Relaxed surfaces of Ge2Ca11O36Li2Mg21 (P3m1)

Miller indices refer to the conventional cell with roughly a = 6.2 Å, c = 22.9 Å. A slab's termination, or an adsorbate's site, needn't be the most stable one. Unless it was free, the lattice is the bulk crystal's, which may come from another functional.

A (10-11) slab (22 Ca, 4 Ge, 4 Li, 42 Mg and 72 O atoms), relaxed in r2SCAN with the first 53 atoms held:
144
Lattice="6.2598 0 0 3.1299 23.4823 0 0 0 25.6001" pbc="T T F"
Li 6.26 1.941 10.82
Ca 1.571 6.724 11.023
Ca 4.689 6.724 11.023
O 3.13 18.62 11.049
O 6.26 18.601 11.058
Mg 3.13 11.924 11.331
Mg 6.26 11.905 11.317
O 1.798 0.081 11.445
O 4.462 0.081 11.445
O 3.13 5.087 11.552
O 6.26 5.105 11.571
Mg 4.687 17.239 11.669
Mg 7.832 17.239 11.669
O 1.647 10.576 11.891
O 4.612 10.576 11.891
Ca 3.13 22.226 11.919
Ge 6.26 22.226 11.918
Mg 1.553 3.728 12.166
Mg 4.707 3.728 12.166
O 3.13 15.88 12.27
O 6.26 15.881 12.273
O 4.928 20.89 12.392
O 7.592 20.89 12.392
Mg 3.13 9.119 12.519
Ge 6.26 9.116 12.522
O 6.26 2.35 12.785
O 3.13 2.371 12.779
Ca 4.698 14.258 12.815
Ca 7.822 14.258 12.815
Li 3.13 19.02 13.015
O 1.635 7.664 13.148
O 4.625 7.664 13.148
Mg 6.26 19.316 13.082
Mg 1.568 1.028 13.387
Mg 4.692 1.028 13.387
O 6.26 12.617 13.353
O 3.13 12.651 13.372
Ca 3.13 6.028 13.647
Ca 6.26 6.096 13.67
O 4.707 17.989 13.706
O 7.813 17.989 13.706
O 6.26 23.031 13.69
Mg 1.573 11.276 13.968
Mg 4.687 11.276 13.968
O 3.13 23.173 14
O 1.553 4.456 14.21
O 4.707 4.456 14.21
Mg 3.13 16.617 14.293
Mg 6.26 16.617 14.302
O 3.13 9.872 14.559
Ca 4.695 21.6 14.556
Ca 7.825 21.6 14.556
O 6.26 9.917 14.668
Ca 7.82 14.789 7.238
O 3.13 3.341 7.712
Ca 6.26 7.091 7.869
O 1.481 8.577 8.15
O 4.78 8.581 8.146
O 3.045 13.609 8.106
O 6.34 13.603 8.113
Ca 3.132 7.268 8.21
Mg 3.123 20.171 8.155
Li 6.257 20.164 8.313
Mg 1.718 2.234 8.353
Mg 4.543 2.234 8.353
O 6.26 1.066 8.452
O 4.696 19.147 8.558
O 7.813 19.154 8.582
O 3.13 0.851 8.837
Mg 4.698 12.43 8.764
Mg 7.818 12.328 8.885
O 1.504 5.654 9.03
O 4.756 5.655 9.031
O 7.824 16.416 9.237
Mg 3.15 17.723 9.219
Mg 6.239 17.773 9.164
Ca 4.662 22.967 9.21
Ca 7.858 22.966 9.209
Mg 3.13 4.445 9.389
O 3.135 11.125 9.458
O 6.259 11.103 9.486
Mg 6.26 4.48 9.704
Mg 1.607 9.677 9.726
Mg 4.664 9.718 9.7
O 4.701 16.552 9.661
O 3.132 21.302 9.759
Ca 3.167 14.807 10.006
Ca 6.226 14.822 10.012
O 6.259 21.392 10.019
O 1.55 2.955 10.225
O 4.71 2.956 10.225
Mg 4.721 19.94 10.549
Mg 7.796 19.943 10.55
O 3.127 8.325 10.639
O 4.696 13.285 10.737
Mg 3.13 1.679 10.834
O 7.826 13.291 10.771
O 6.263 8.428 10.883
Mg 3.119 3.071 14.728
Mg 6.249 3.052 14.705
O 4.696 15.169 14.884
O 7.823 15.19 14.921
O 6.268 20.041 15.046
Mg 1.568 8.477 15.062
Mg 4.678 8.47 15.062
O 3.114 20.031 15.225
O 1.584 1.845 15.274
O 4.595 1.79 15.282
Li 3.041 0.532 15.583
Ca 3.101 13.689 15.633
Ca 6.294 13.709 15.63
Mg 7.728 18.628 15.702
Mg 4.745 18.719 15.716
O 6.252 7.136 15.799
O 3.113 7.156 15.858
O 1.593 11.906 16.004
O 3.125 17.325 16.164
O 6.233 17.32 16.181
Mg 0.346 0.118 16.404
Ca 1.572 5.339 16.442
Mg 3.125 10.698 16.435
O 4.704 12.003 16.418
O 5.23 22.726 16.421
Ca 4.669 5.321 16.46
Mg 6.307 10.814 16.459
O 6.255 3.921 16.712
Mg 4.676 16.134 16.751
O 8.516 22.074 16.821
Mg 7.833 16.056 16.891
O 3.132 3.708 16.968
Ge 2.955 20.45 17.033
Mg 4.868 2.442 17.121
Mg 1.438 2.525 17.146
O 1.657 9.227 17.078
O 4.546 9.193 17.072
Mg 6.242 8.105 17.538
Ca 6.289 21.172 17.514
Ge 3.112 7.974 17.616
O 3.208 14.854 17.557
O 6.175 14.854 17.554
O 7.848 19.532 17.554
O 4.498 19.908 17.554
O 6.308 1.416 17.814
Ca 4.691 13.718 18.462

A (10-11) slab (22 Ca, 4 Ge, 4 Li, 42 Mg and 72 O atoms), relaxed in r2SCAN with the first 60 atoms held:
144
Lattice="6.2598 0 0 3.1299 23.4823 0 0 0 26.6462" pbc="T T F"
Mg 1.561 8.492 11.227
Mg 4.698 8.492 11.227
O 6.26 20.029 11.176
O 1.556 1.728 11.472
O 4.704 1.728 11.472
Ca 3.13 13.647 11.519
Ca 6.26 13.633 11.513
O 3.13 20.171 11.487
O 3.13 7.067 11.732
O 6.26 7.119 11.827
Mg 4.692 18.689 11.789
Mg 7.827 18.689 11.789
Mg 6.26 0.401 12.094
O 4.686 12.029 12.058
O 7.834 12.029 12.058
Li 3.13 0.689 12.159
Ca 1.559 5.473 12.362
Ca 4.701 5.473 12.362
O 3.13 17.35 12.398
O 6.26 17.368 12.388
Mg 3.13 10.653 12.657
Mg 6.26 10.672 12.671
O 4.462 22.312 12.785
O 8.058 22.312 12.785
O 6.26 3.835 12.891
O 3.13 3.854 12.91
Mg 4.703 15.988 13.008
Mg 7.817 15.988 13.008
O 1.482 9.324 13.23
O 4.777 9.324 13.23
Ge 3.13 20.974 13.258
Ca 6.26 20.974 13.258
Mg 1.577 2.476 13.505
Mg 4.683 2.476 13.505
O 3.13 14.629 13.612
O 6.26 14.629 13.609
O 4.462 19.638 13.731
O 8.058 19.638 13.731
Ge 3.13 7.864 13.861
Mg 6.26 7.868 13.858
O 3.13 1.098 14.124
O 6.26 1.119 14.118
Ca 4.692 13.006 14.155
Ca 7.827 13.006 14.155
Li 6.26 17.768 14.354
Mg 3.13 18.065 14.421
O 1.495 6.413 14.487
O 4.765 6.413 14.487
O 3.13 11.365 14.692
O 6.26 11.399 14.711
Mg 4.692 23.259 14.727
Mg 7.828 23.259 14.727
Ca 3.13 4.845 15.01
Ca 6.26 4.777 14.986
O 4.683 16.738 15.045
O 7.836 16.738 15.045
O 3.13 21.779 15.029
Mg 1.557 10.024 15.307
Mg 4.703 10.024 15.307
O 6.26 21.921 15.34
Ca 3.13 22.024 7.568
O 4.899 23.292 7.626
O 7.62 23.292 7.626
Mg 4.691 16.935 8.077
Mg 7.829 16.935 8.077
O 3.13 15.824 8.248
O 6.26 15.827 8.233
Ge 6.26 22.268 8.169
O 4.956 20.786 8.498
O 7.563 20.786 8.498
Mg 1.57 3.398 8.642
Mg 4.69 3.398 8.642
Ca 4.694 14.007 8.712
Ca 7.825 14.007 8.712
O 6.26 2.325 8.908
O 3.13 2.338 8.978
Mg 6.26 19.434 9.261
Mg 1.545 0.849 9.413
Mg 4.714 0.849 9.413
Ca 3.13 6.421 9.439
O 1.562 7.747 9.372
O 4.698 7.747 9.372
O 3.13 12.609 9.404
O 6.26 12.625 9.401
Li 3.13 19.24 9.453
Ca 6.26 6.411 9.562
O 4.706 17.976 9.74
O 7.814 17.976 9.74
O 6.26 23.034 9.922
O 3.13 23.146 10.061
O 1.556 4.47 10.222
O 4.704 4.47 10.222
Mg 1.567 11.132 10.202
Mg 4.693 11.132 10.202
Mg 3.13 16.518 10.462
Mg 6.26 16.534 10.471
Ca 4.663 21.622 10.628
Ca 7.856 21.622 10.628
O 3.13 9.951 10.826
O 6.26 9.982 10.801
O 4.696 15.248 10.84
O 7.824 15.248 10.84
Mg 3.13 3.088 10.98
Mg 6.26 3.1 10.975
O 1.573 3.286 15.506
O 4.687 3.286 15.506
Mg 3.13 15.393 15.732
Mg 6.26 15.371 15.731
O 6.26 8.611 15.894
Ca 4.677 20.274 15.993
Ca 7.843 20.274 15.993
Mg 6.26 1.891 16.055
Mg 3.13 1.999 16.163
O 3.13 8.588 16.23
O 4.694 13.882 16.188
O 7.826 13.882 16.188
Mg 1.544 7.218 16.383
Mg 4.716 7.218 16.383
O 3.13 18.827 16.431
O 1.539 0.5 16.607
O 4.721 0.5 16.607
O 6.26 18.959 16.7
Ca 6.26 12.537 16.96
Ca 3.13 12.644 17.019
Mg 4.717 17.417 17.017
Mg 7.802 17.417 17.017
Mg 6.26 23.063 16.985
O 3.13 5.893 17.209
O 6.26 6.013 17.212
O 1.531 10.774 17.427
O 4.728 10.774 17.427
O 3.13 16.347 17.471
O 6.26 16.31 17.454
Mg 6.26 9.518 17.755
Mg 3.13 9.767 17.758
Ca 1.547 3.936 17.89
Ca 4.713 3.936 17.89
Li 6.26 0.719 17.956
O 6.26 2.542 17.979
O 3.13 2.661 18.039
O 1.401 7.993 18.537
O 4.859 7.993 18.537
Mg 3.13 7.099 18.663
Ge 6.26 6.766 18.935

A (10-10) slab (22 Ca, 4 Ge, 4 Li, 42 Mg and 72 O atoms), relaxed in r2SCAN with the first 48 atoms held:
144
Lattice="6.2598 0 0 0 22.848 0 0 0 24.9795" pbc="T T F"
O 3.13 1.187 10.869
O 0 1.397 11.138
Mg 0 4.904 11.138
O 0 9.031 11.138
O 3.13 8.959 11.057
Mg 0 12.684 11.138
Mg 3.13 12.662 11.129
O 0 16.75 11.138
O 3.13 16.751 11.141
Li 0 19.977 11.138
Mg 3.13 20.281 11.135
Mg 3.13 4.901 11.152
O 1.556 3.704 12.037
O 4.704 3.704 12.037
Ca 1.559 7.553 12.038
Ca 4.701 7.553 12.038
O 1.482 11.501 11.994
O 4.777 11.501 11.994
Ca 1.568 15.297 12.043
Ca 4.692 15.297 12.043
O 1.577 19.133 12.048
O 4.683 19.133 12.048
Ca 1.565 22.843 12.042
Ca 4.695 22.843 12.042
Mg 0 2.557 12.948
Li 3.13 2.852 12.945
O 0 6.082 12.931
O 3.13 6.104 12.945
Mg 0 10.229 12.941
Ge 3.13 10.226 12.945
O 3.13 13.825 12.945
Mg 0 17.933 12.936
Mg 3.13 17.936 12.945
O 3.13 21.443 12.945
O 0 13.862 12.956
O 0 21.652 13.214
Mg 1.577 4.901 13.842
Mg 4.683 4.901 13.842
O 1.567 16.751 13.847
O 4.692 16.751 13.847
O 1.495 8.959 13.889
O 4.765 8.959 13.889
Mg 1.557 12.662 13.853
Mg 4.703 12.662 13.853
Mg 1.562 20.281 13.85
Mg 4.698 20.281 13.85
O 1.332 1.187 13.983
O 4.928 1.187 13.983
O 3.14 4.535 7.336
O 3.131 12.405 7.415
O 6.191 20.115 7.365
O 0.015 5.894 7.698
Ge 0 10.229 7.695
O 0.001 13.712 7.699
Mg 3.128 2.685 7.928
Mg 3.131 10.523 7.906
Mg 3.131 17.879 7.912
Mg 6.247 18.201 7.912
O 3.047 21.726 7.866
Li 6.257 2.403 8.029
O 1.554 16.956 8.337
Mg 1.511 4.916 8.449
Mg 4.77 4.921 8.438
O 1.524 9.269 8.394
O 4.736 9.267 8.394
Mg 1.481 12.741 8.409
Mg 4.781 12.742 8.409
O 4.707 16.963 8.362
Mg 4.567 20.53 8.446
O 4.504 1.349 8.528
O 1.729 1.366 8.541
Mg 1.547 20.462 8.543
Ca 0.002 7.492 9.038
Ca 0.003 15.346 9.002
Ca 3.13 7.567 9.082
Ca 3.132 15.279 9.145
Ge 3.106 0.097 9.212
Ca 6.25 0.064 9.181
O 0 11.365 9.336
O 3.131 19.232 9.268
O 6.254 3.667 9.395
O 0.055 19.054 9.646
O 3.12 3.635 9.681
O 3.129 11.289 9.721
O 4.638 6.197 10.147
O 1.703 21.714 10.096
O 4.505 21.723 10.054
O 1.624 6.198 10.159
O 1.61 13.899 10.172
O 4.65 13.897 10.169
Mg 1.56 10.205 10.34
Mg 4.7 10.205 10.341
Mg 1.575 2.554 10.363
Mg 4.674 2.555 10.364
Mg 1.515 17.925 10.384
Mg 4.776 17.947 10.373
O 0 3.728 14.641
O 3.103 11.362 14.577
O 6.243 11.412 14.633
O 3.135 3.67 14.678
O 3.194 19.081 14.684
O 6.233 19.063 14.709
Ca 3.064 15.281 14.843
Ge 0.007 22.818 14.776
Ca 0.055 7.449 14.885
Ca 3.079 7.49 14.91
Ca 0.053 15.301 14.898
Ca 3.072 22.791 14.872
Mg 1.53 2.577 15.394
O 4.936 21.688 15.439
Mg 1.456 10.224 15.478
Mg 4.683 17.874 15.544
Mg 1.66 18.048 15.485
O 1.285 21.61 15.482
O 1.57 13.734 15.613
O 1.577 5.987 15.655
Mg 4.697 2.443 15.812
O 4.7 6.232 15.843
O 4.671 13.973 15.784
Mg 4.725 10.163 15.874
O 0.046 1.112 16.388
Mg 0.032 4.719 16.441
Mg 0.008 12.502 16.421
Mg 3.091 12.502 16.437
Mg 3.114 4.69 16.454
Mg 0.068 20.29 16.453
O 3.075 16.758 16.639
O 3.227 1.187 16.729
O 3.215 8.928 16.698
O 0.042 8.955 16.666
O 6.072 16.728 16.697
Li 3.194 19.966 16.945
O 1.555 3.65 17.126
O 1.56 11.443 17.088
O 1.531 19.175 17.149
O 4.723 3.87 17.218
O 4.674 11.644 17.163
Ca 4.562 15.443 17.533
Ca 4.753 22.553 17.491
Ca 4.761 7.644 17.553
O 4.83 20.403 17.743
Ca 1.578 1.777 17.973
Ca 1.654 9.654 18.107
Ca 1.405 17.396 18.113

A (0001) slab (11 Ca, 2 Ge, 2 Li, 21 Mg and 36 O atoms), relaxed in r2SCAN with the first 44 atoms held:
72
Lattice="6.2598 0 0 -3.1299 5.4211 0 0 0 37.868" pbc="T T F"
Mg 1.557 0.899 12.618
Mg 4.703 0.899 12.618
Mg 0 3.614 12.64
Mg 3.13 3.623 12.618
O 0 1.796 13.819
O 3.13 1.807 13.781
O -1.574 4.523 13.819
O 1.574 4.523 13.819
Ca 0 0 15.269
Ca 3.13 0.003 15.254
Ca 1.568 2.709 15.254
Ca 4.692 2.709 15.254
O 1.567 0.905 16.708
O 4.692 0.905 16.708
O 0 3.614 16.707
O 3.13 3.611 16.708
Mg 0 1.816 17.89
Mg 3.13 1.807 17.892
Mg -1.557 4.513 17.89
Mg 1.557 4.513 17.89
O 0 0 19.074
O 3.13 0.014 19.09
O 1.577 2.704 19.09
O 4.683 2.704 19.09
Li 0 3.614 19.933
Mg 1.562 0.902 20.237
Mg 4.698 0.902 20.237
Mg 3.13 3.617 20.237
O 3.13 1.807 21.4
O 0 1.538 21.609
O -1.798 4.652 21.609
O 1.798 4.652 21.609
Ge 0 0 22.799
Ca 3.13 0 22.8
Ca -1.565 2.711 22.8
Ca 1.565 2.711 22.8
O 1.332 0.769 23.992
O 4.928 0.769 23.992
O 3.13 3.883 23.992
O 0 3.614 24.202
Mg 0 1.804 25.362
Mg -1.568 4.519 25.362
Mg 1.568 4.519 25.362
Li 3.13 1.807 25.657
Ca 3.026 0.038 7.624
Ca 4.61 2.782 7.624
O -0.094 3.668 9.071
O 4.507 1.012 9.188
O 1.754 0.957 9.268
O 3.178 3.424 9.268
Mg 0.039 1.8 10.077
Mg 1.591 4.488 10.077
Ge 3.102 1.823 10.192
Mg -1.59 4.532 10.224
O 6.256 0.002 11.391
O 3.138 0.073 11.427
O 1.638 2.668 11.389
O 4.636 2.667 11.427
O 6.257 0.002 26.481
O -1.544 2.712 26.477
O 1.551 2.719 26.46
O 0.009 5.403 26.477
Mg 1.624 0.878 27.642
Mg 3.182 3.576 27.642
Mg 4.611 0.952 27.788
Mg -0.077 3.659 27.781
O 3.069 1.842 28.763
O -1.622 4.551 28.763
O 0.053 1.776 28.904
O 1.619 4.487 28.904
Ca 1.645 2.664 30.012
Ca -3.042 5.37 30.009
